Relaxed structures from a DFT study of the etch step HBr(g) → Br (on 1 Ti) + H (on 1 O) (HBr splitting its H-Br bond, starting over Ti and O) on bare anatase TiO2(101)

They can include metastable forms and reference structures, such as a clean host or a free molecule. Learned potentials proposed many of the starting structures, and made any amorphous part.

A slab (BrHO96Ti48), relaxed in r2SCAN+rVV10 with the first 36 atoms held:
146
Lattice="11.3252 0 0 0 10.2475 0 0 0 27.5" pbc="T T F"
O 3.773 1.525 6
O 7.548 1.525 6
O 11.323 1.525 6
O 1.885 6.649 6
O 5.661 6.649 6
O 9.436 6.649 6
O 1.886 3.627 6.66
O 5.661 3.627 6.66
O 9.436 3.627 6.66
O 3.773 8.751 6.66
O 7.548 8.751 6.66
O 11.323 8.751 6.66
Ti 3.774 3.12 6.878
Ti 7.549 3.12 6.878
Ti 11.324 3.12 6.878
Ti 1.886 8.243 6.878
Ti 5.661 8.243 6.878
Ti 9.436 8.243 6.878
Ti 3.773 0.345 7.408
Ti 7.548 0.345 7.408
Ti 11.323 0.345 7.408
O 3.773 5.083 7.402
O 7.548 5.083 7.402
O 11.323 5.083 7.402
Ti 1.885 5.469 7.408
Ti 5.66 5.469 7.408
Ti 9.435 5.469 7.408
O 1.886 10.207 7.402
O 5.661 10.207 7.402
O 9.436 10.207 7.402
O 3.773 2.171 8.378
O 7.549 2.171 8.378
O 11.324 2.171 8.378
O 1.886 7.295 8.378
O 5.661 7.295 8.378
O 9.436 7.295 8.378
O 7.548 10.164 9.45
O 1.886 5.037 9.455
O 5.66 5.039 9.451
O 9.437 5.039 9.451
O 3.773 10.164 9.451
O 11.324 10.164 9.451
Ti 3.773 1.669 10.322
Ti 7.549 1.67 10.321
Ti 11.324 1.669 10.322
Ti 1.886 6.787 10.322
Ti 5.661 6.792 10.322
Ti 9.436 6.792 10.322
O 1.886 2.069 10.372
O 5.661 2.069 10.371
O 9.436 2.069 10.37
O -0.001 7.191 10.371
O 3.773 7.191 10.371
O 7.549 7.192 10.37
O -0.001 3.564 10.946
O 3.773 3.564 10.946
O 7.549 3.564 10.945
O 1.886 8.687 10.941
O 5.661 8.688 10.941
O 9.436 8.688 10.941
Ti 1.886 3.949 11
Ti 5.661 3.95 10.991
Ti 9.436 3.951 10.991
Ti 0 9.073 10.989
Ti 3.772 9.073 10.989
Ti 7.549 9.073 10.988
O 0 0.608 11.845
O 3.772 0.608 11.845
O 7.549 0.607 11.843
O 1.886 5.728 11.848
O 5.661 5.732 11.844
O 9.436 5.732 11.844
O 1.886 3.52 12.973
O 5.657 3.527 12.96
O 9.44 3.526 12.96
O 0 8.65 12.956
O 3.772 8.65 12.956
O 7.548 8.649 12.957
Ti 0 0.187 13.81
Ti 3.772 0.187 13.81
Ti 7.549 0.185 13.81
Ti 1.886 5.299 13.818
Ti 5.661 5.308 13.814
Ti 9.436 5.308 13.814
O 1.886 0.572 13.867
O 5.66 0.572 13.86
O 9.437 0.572 13.86
O -0.001 5.692 13.86
O 3.772 5.692 13.86
O 7.549 5.693 13.861
O 7.549 2.067 14.424
O 11.324 2.062 14.45
O 1.886 7.188 14.433
O 5.661 7.189 14.432
O 9.436 7.189 14.432
O 3.774 2.062 14.45
Ti 1.886 2.462 14.513
Ti 5.662 2.466 14.484
Ti 9.435 2.466 14.484
Ti 0 7.587 14.477
Ti 3.771 7.587 14.477
Ti 7.549 7.591 14.481
O 3.774 9.34 15.346
O 7.548 9.343 15.348
O 11.323 9.34 15.346
O 1.886 4.221 15.362
O 5.659 4.222 15.353
O 9.437 4.222 15.353
O 5.684 1.974 16.427
O 9.414 1.974 16.427
O 3.774 7.091 16.425
O 7.549 7.089 16.429
O 11.323 7.09 16.425
O 1.886 1.969 16.463
Ti 1.886 3.792 17.407
Ti 5.659 3.799 17.396
Ti 9.438 3.799 17.396
O -0.001 4.19 17.397
O 3.773 4.189 17.397
O 7.549 4.189 17.396
Ti 3.776 8.929 17.376
Ti 7.549 8.915 17.393
Ti 11.322 8.929 17.377
O 1.886 9.321 17.384
O 5.665 9.307 17.38
O 9.432 9.307 17.38
Ti 5.669 1.02 17.922
Ti 9.429 1.02 17.922
Ti 7.549 6.142 17.93
Ti 0.001 6.151 17.928
Ti 3.771 6.151 17.929
Ti 1.887 1.01 17.981
O 3.79 0.526 18.114
O 11.308 0.526 18.114
O 7.549 0.507 18.163
O 1.886 5.644 18.161
O 5.659 5.642 18.156
O 9.438 5.642 18.156
O 1.886 2.637 18.832
O 5.657 2.619 18.803
O 9.441 2.619 18.802
O 7.548 7.743 18.805
O 0.008 7.756 18.797
O 3.764 7.756 18.797
Br 1.885 10.17 20.803
H 1.881 1.29 21.198

A slab (BrHO96Ti48), relaxed in r2SCAN+rVV10 with the first 36 atoms held:
146
Lattice="11.3252 0 0 0 10.2475 0 0 0 27.5" pbc="T T F"
O 3.773 1.525 6
O 7.548 1.525 6
O 11.323 1.525 6
O 1.885 6.649 6
O 5.661 6.649 6
O 9.436 6.649 6
O 1.886 3.627 6.66
O 5.661 3.627 6.66
O 9.436 3.627 6.66
O 3.773 8.751 6.66
O 7.548 8.751 6.66
O 11.323 8.751 6.66
Ti 3.774 3.12 6.878
Ti 7.549 3.12 6.878
Ti 11.324 3.12 6.878
Ti 1.886 8.243 6.878
Ti 5.661 8.243 6.878
Ti 9.436 8.243 6.878
Ti 3.773 0.345 7.408
Ti 7.548 0.345 7.408
Ti 11.323 0.345 7.408
O 3.773 5.083 7.402
O 7.548 5.083 7.402
O 11.323 5.083 7.402
Ti 1.885 5.469 7.408
Ti 5.66 5.469 7.408
Ti 9.435 5.469 7.408
O 1.886 10.207 7.402
O 5.661 10.207 7.402
O 9.436 10.207 7.402
O 3.773 2.171 8.378
O 7.549 2.171 8.378
O 11.324 2.171 8.378
O 1.886 7.295 8.378
O 5.661 7.295 8.378
O 9.436 7.295 8.378
O 7.548 10.164 9.45
O 1.886 5.037 9.454
O 5.66 5.039 9.451
O 9.437 5.039 9.451
O 3.773 10.164 9.451
O 11.324 10.164 9.451
Ti -0.001 1.669 10.322
Ti 3.773 1.669 10.321
Ti 7.549 1.669 10.321
Ti 1.886 6.787 10.322
Ti 5.661 6.792 10.322
Ti 9.436 6.792 10.322
O 1.886 2.069 10.372
O 5.661 2.069 10.371
O 9.436 2.069 10.371
O -0.001 7.191 10.371
O 3.773 7.191 10.371
O 7.549 7.192 10.37
O -0.001 3.564 10.946
O 3.773 3.564 10.946
O 7.549 3.564 10.946
O 1.886 8.687 10.941
O 5.661 8.688 10.941
O 9.436 8.688 10.941
Ti 1.886 3.949 11
Ti 5.661 3.951 10.991
Ti 9.436 3.95 10.991
Ti 0 9.073 10.989
Ti 3.772 9.073 10.989
Ti 7.549 9.073 10.988
O 0 0.608 11.845
O 3.772 0.608 11.845
O 7.549 0.607 11.843
O 1.886 5.728 11.847
O 5.661 5.732 11.844
O 9.436 5.731 11.844
O 1.886 3.519 12.973
O 5.657 3.527 12.961
O 9.44 3.526 12.96
O 0 8.65 12.956
O 3.772 8.649 12.956
O 7.549 8.649 12.957
Ti 0 0.187 13.811
Ti 3.772 0.187 13.81
Ti 7.549 0.185 13.81
Ti 1.886 5.299 13.817
Ti 5.661 5.308 13.815
Ti 9.436 5.308 13.814
O 1.886 0.572 13.867
O 5.66 0.572 13.859
O 9.437 0.572 13.86
O -0.001 5.692 13.86
O 3.773 5.692 13.86
O 7.549 5.693 13.861
O 3.774 2.062 14.45
O 7.548 2.068 14.425
O 1.886 7.187 14.433
O 5.661 7.189 14.432
O 9.436 7.189 14.432
O 11.324 2.062 14.45
Ti 1.886 2.462 14.512
Ti 5.662 2.466 14.483
Ti 9.435 2.466 14.484
Ti 0 7.587 14.477
Ti 3.772 7.587 14.477
Ti 7.549 7.591 14.481
O 3.775 9.34 15.346
O 7.548 9.343 15.348
O 11.323 9.34 15.346
O 1.886 4.22 15.362
O 5.659 4.222 15.353
O 9.437 4.222 15.353
O 5.684 1.974 16.427
O 9.413 1.975 16.427
O 3.774 7.091 16.425
O 7.549 7.089 16.43
O 11.323 7.091 16.425
O 1.886 1.968 16.463
Ti 1.886 3.791 17.406
Ti 5.659 3.799 17.396
Ti 9.438 3.799 17.396
O -0.001 4.189 17.397
O 3.773 4.189 17.397
O 7.549 4.188 17.397
Ti 3.775 8.929 17.377
Ti 7.549 8.915 17.394
Ti 11.322 8.929 17.377
O 1.886 9.32 17.383
O 5.665 9.306 17.381
O 9.432 9.306 17.381
Ti 5.669 1.02 17.922
Ti 9.428 1.02 17.922
Ti 7.548 6.142 17.93
Ti 0.001 6.151 17.928
Ti 3.771 6.151 17.929
Ti 1.886 1.01 17.981
O 3.789 0.526 18.113
O 11.308 0.526 18.114
O 7.549 0.507 18.163
O 1.886 5.644 18.16
O 5.659 5.642 18.156
O 9.438 5.642 18.156
O 1.885 2.637 18.831
O 5.657 2.619 18.803
O 9.442 2.618 18.803
O 7.549 7.742 18.805
O 0.008 7.755 18.797
O 3.763 7.756 18.798
Br 1.884 10.184 20.803
H 1.834 1.317 21.146

A slab (BrHO96Ti48), relaxed in r2SCAN+rVV10 with the first 36 atoms held:
146
Lattice="11.3252 0 0 0 10.2475 0 0 0 27.5" pbc="T T F"
O 3.773 1.525 6
O 7.548 1.525 6
O 11.323 1.525 6
O 1.885 6.649 6
O 5.661 6.649 6
O 9.436 6.649 6
O 1.886 3.627 6.66
O 5.661 3.627 6.66
O 9.436 3.627 6.66
O 3.773 8.751 6.66
O 7.548 8.751 6.66
O 11.323 8.751 6.66
Ti 3.774 3.12 6.878
Ti 7.549 3.12 6.878
Ti 11.324 3.12 6.878
Ti 1.886 8.243 6.878
Ti 5.661 8.243 6.878
Ti 9.436 8.243 6.878
Ti 3.773 0.345 7.408
Ti 7.548 0.345 7.408
Ti 11.323 0.345 7.408
O 3.773 5.083 7.402
O 7.548 5.083 7.402
O 11.323 5.083 7.402
Ti 1.885 5.469 7.408
Ti 5.66 5.469 7.408
Ti 9.435 5.469 7.408
O 1.886 10.207 7.402
O 5.661 10.207 7.402
O 9.436 10.207 7.402
O 3.773 2.171 8.378
O 7.549 2.171 8.378
O 11.324 2.171 8.378
O 1.886 7.295 8.378
O 5.661 7.295 8.378
O 9.436 7.295 8.378
O 7.549 10.166 9.449
O 1.885 5.034 9.467
O 5.66 5.038 9.452
O 9.438 5.038 9.453
O 3.774 10.167 9.45
O 11.323 10.167 9.45
Ti -0.001 1.671 10.32
Ti 3.771 1.68 10.308
Ti 7.55 1.672 10.319
Ti 1.882 6.763 10.315
Ti 5.664 6.793 10.32
Ti 9.439 6.792 10.322
O 1.887 2.07 10.377
O 5.659 2.071 10.371
O 9.436 2.072 10.372
O 0 7.188 10.372
O 3.772 7.189 10.369
O 7.549 7.192 10.369
O 7.548 3.565 10.95
O 1.886 8.689 10.931
O 5.661 8.687 10.937
O 9.438 8.688 10.938
O 3.774 3.563 10.953
O 11.324 3.563 10.955
Ti 5.661 3.952 10.995
Ti 9.437 3.952 10.998
Ti 0.005 9.07 10.988
Ti 3.764 9.059 10.978
Ti 7.55 9.072 10.985
Ti 1.884 3.938 11.054
O 0.006 0.613 11.845
O 3.765 0.614 11.843
O 7.547 0.61 11.84
O 5.661 5.735 11.844
O 9.434 5.734 11.845
O 1.887 5.734 11.857
O 0.005 8.658 12.95
O 3.768 8.658 12.949
O 1.887 3.523 13.006
O 5.655 3.533 12.965
O 9.444 3.533 12.969
O 7.55 8.658 12.953
Ti 3.766 0.232 13.754
Ti 7.548 0.201 13.801
Ti 11.322 0.202 13.803
Ti 1.877 5.266 13.818
Ti 5.672 5.319 13.813
Ti 9.439 5.318 13.818
O 1.888 0.582 13.894
O 5.657 0.59 13.855
O 9.436 0.588 13.858
O 0 5.699 13.861
O 3.771 5.7 13.864
O 7.549 5.7 13.861
O 7.549 2.08 14.419
O 1.888 7.2 14.439
O 5.662 7.197 14.422
O 9.435 7.198 14.427
Ti 3.761 7.567 14.447
O 3.775 2.069 14.472
O 11.322 2.068 14.47
Ti 5.663 2.479 14.492
Ti 9.435 2.477 14.497
Ti 0.007 7.595 14.472
Ti 7.551 7.605 14.479
Ti 1.879 2.439 14.658
O 3.783 9.358 15.327
O 7.542 9.358 15.339
O 11.309 9.352 15.332
O 1.876 4.25 15.387
O 5.658 4.241 15.356
O 9.434 4.24 15.36
O 5.722 2.009 16.435
O 9.401 2.001 16.44
O 3.801 7.129 16.437
O 7.543 7.112 16.431
O 11.319 7.115 16.416
O 1.875 2.014 16.536
Ti 3.737 9.083 17.213
O 1.882 9.373 17.334
Ti 1.854 3.771 17.407
Ti 5.674 3.829 17.398
Ti 9.436 3.829 17.405
O 7.537 4.221 17.41
O 11.317 4.213 17.417
O 3.764 4.253 17.381
Ti 7.539 8.943 17.385
Ti 11.312 8.97 17.356
O 5.66 9.335 17.373
O 9.425 9.343 17.362
Ti 5.685 1.053 17.932
Ti 9.422 1.051 17.941
Ti 3.752 6.119 17.88
Ti 0.003 6.192 17.928
Ti 7.547 6.179 17.939
O 3.8 0.576 18.031
O 11.29 0.559 18.126
O 9.431 5.679 18.146
O 7.546 0.529 18.18
O 1.886 5.697 18.152
O 5.64 5.685 18.162
Ti 1.858 1.004 18.293
O 5.639 2.657 18.803
O 9.426 2.657 18.81
O 0.002 7.799 18.776
O 3.689 7.831 18.837
O 7.543 7.778 18.804
O 1.876 2.715 18.891
H 3.142 8.201 19.558
Br 2.025 10.18 20.526

A slab (BrHO96Ti48), relaxed in r2SCAN+rVV10 with the first 36 atoms held:
146
Lattice="11.3252 0 0 0 10.2475 0 0 0 27.5" pbc="T T F"
O 3.773 1.525 6
O 7.548 1.525 6
O 11.323 1.525 6
O 1.885 6.649 6
O 5.661 6.649 6
O 9.436 6.649 6
O 1.886 3.627 6.66
O 5.661 3.627 6.66
O 9.436 3.627 6.66
O 3.773 8.751 6.66
O 7.548 8.751 6.66
O 11.323 8.751 6.66
Ti 3.774 3.12 6.878
Ti 7.549 3.12 6.878
Ti 11.324 3.12 6.878
Ti 1.886 8.243 6.878
Ti 5.661 8.243 6.878
Ti 9.436 8.243 6.878
Ti 3.773 0.345 7.408
Ti 7.548 0.345 7.408
Ti 11.323 0.345 7.408
O 3.773 5.083 7.402
O 7.548 5.083 7.402
O 11.323 5.083 7.402
Ti 1.885 5.469 7.408
Ti 5.66 5.469 7.408
Ti 9.435 5.469 7.408
O 1.886 10.207 7.402
O 5.661 10.207 7.402
O 9.436 10.207 7.402
O 3.773 2.171 8.378
O 7.549 2.171 8.378
O 11.324 2.171 8.378
O 1.886 7.295 8.378
O 5.661 7.295 8.378
O 9.436 7.295 8.378
O 7.548 10.166 9.448
O 1.886 5.033 9.465
O 5.659 5.039 9.451
O 9.439 5.039 9.452
O 3.774 10.167 9.452
O 11.323 10.167 9.452
Ti 3.775 1.67 10.321
Ti 7.549 1.671 10.319
Ti 11.322 1.669 10.32
Ti 1.887 6.776 10.308
Ti 5.661 6.794 10.32
Ti 9.438 6.793 10.32
O 1.886 2.072 10.373
O 5.661 2.071 10.371
O 9.437 2.072 10.371
O 0.002 7.189 10.373
O 3.77 7.189 10.373
O 7.549 7.192 10.368
O 1.886 8.687 10.934
O 5.66 8.689 10.936
O 9.438 8.689 10.936
O 0 3.563 10.955
O 3.773 3.563 10.955
O 7.548 3.565 10.95
Ti 1.885 3.931 11.033
Ti 5.661 3.952 10.995
Ti 9.436 3.952 10.996
Ti 0.004 9.071 10.992
Ti 3.767 9.072 10.992
Ti 7.548 9.072 10.986
O 0.01 0.616 11.847
O 3.761 0.616 11.847
O 7.549 0.61 11.838
O 5.662 5.736 11.842
O 9.435 5.736 11.842
O 1.886 5.728 11.851
O 1.886 3.517 13.016
O 5.649 3.534 12.964
O 9.448 3.534 12.964
O 0 8.663 12.952
O 3.772 8.663 12.952
O 7.549 8.658 12.951
Ti 3.778 0.202 13.807
Ti 7.548 0.199 13.802
Ti 11.319 0.203 13.807
Ti 1.887 5.299 13.773
Ti 5.664 5.323 13.812
Ti 9.437 5.322 13.813
O 1.886 0.594 13.902
O 5.658 0.589 13.855
O 9.439 0.59 13.855
O 0.003 5.699 13.858
O 3.77 5.7 13.858
O 7.549 5.704 13.857
O 7.548 2.081 14.41
O 1.886 7.203 14.416
O 5.661 7.2 14.425
O 9.437 7.2 14.425
O 3.775 2.068 14.49
O 11.323 2.068 14.49
Ti 5.662 2.482 14.493
Ti 9.431 2.48 14.493
Ti 0.007 7.593 14.472
Ti 3.764 7.592 14.472
Ti 7.548 7.604 14.479
Ti 1.885 2.43 14.627
O 3.776 9.352 15.334
O 7.549 9.359 15.335
O 11.321 9.352 15.334
O 5.661 4.243 15.351
O 9.435 4.244 15.351
O 1.887 4.271 15.384
O 5.722 2.007 16.432
O 9.377 2.007 16.431
O 0.003 7.116 16.417
O 3.769 7.116 16.417
O 7.549 7.112 16.428
O 1.886 2.063 16.581
Ti 1.888 3.881 17.274
Ti 5.66 3.835 17.394
Ti 9.441 3.836 17.394
O 3.775 4.24 17.381
O 7.549 4.222 17.4
O 11.323 4.24 17.381
Ti 7.549 8.936 17.389
Ti 3.807 8.967 17.353
Ti 11.291 8.966 17.353
O 5.677 9.333 17.351
O 9.421 9.333 17.35
O 1.886 9.386 17.38
Ti 5.681 1.057 17.93
Ti 9.416 1.057 17.93
Ti 3.775 6.197 17.936
Ti 7.549 6.171 17.935
Ti 11.323 6.197 17.935
O 3.817 0.56 18.068
O 11.281 0.56 18.069
O 7.549 0.525 18.183
Ti 1.886 0.888 18.19
O 1.886 5.689 18.162
O 5.661 5.676 18.16
O 9.437 5.676 18.16
O 5.643 2.658 18.802
O 9.455 2.659 18.801
O 3.792 7.807 18.778
O 7.549 7.775 18.803
O 11.306 7.807 18.778
O 1.886 2.772 18.899
H 1.889 2.954 19.842
Br 1.888 0.25 20.549
